Relaxed crystal structures

Sr3Ga2O6 (C2/c), relaxed in r2SCAN:
{"group": "C2/c", "cell": {"a": 12.179, "b": 14.147, "c": 5.914, "beta": 122.3}, "sites": [["Sr", "4e", 0, 0.9496, 0.25], ["Sr", "4e", 0, 0.222, 0.25], ["Sr", "4e", 0, 0.5921, 0.25], ["Ga", "8f", 0.289, 0.0709, 0.4143], ["O", "8f", 0.1114, 0.0824, 0.2142], ["O", "8f", 0.3763, 0.1732, 0.4043], ["O", "8f", 0.3417, 0.0272, 0.7622]]}

Sr3Ga2O6 (P-1), relaxed in r2SCAN:
{"group": "P-1", "cell": {"a": 6.961, "b": 9.581, "c": 5.903, "alpha": 111.17, "beta": 104.77, "gamma": 91.14}, "sites": [["Sr", "2i", 0.0346, 0.9164, 0.2067], ["Sr", "2i", 0.6931, 0.2368, 0.3435], ["Sr", "2i", 0.2364, 0.511, -0.0432], ["Ga", "2i", 0.2097, 0.3353, 0.3337], ["Ga", "2i", 0.5801, 0.81, 0.2318], ["O", "2i", 0.0259, 0.1771, 0.2651], ["O", "2i", 0.7283, 0.9911, 0.3746], ["O", "2i", 0.1203, 0.5134, 0.315], ["O", "2i", 0.3108, 0.7789, 0.0934], ["O", "2i", 0.4, 0.3455, 0.6323], ["O", "2i", 0.6653, 0.7159, 0.9319]]}
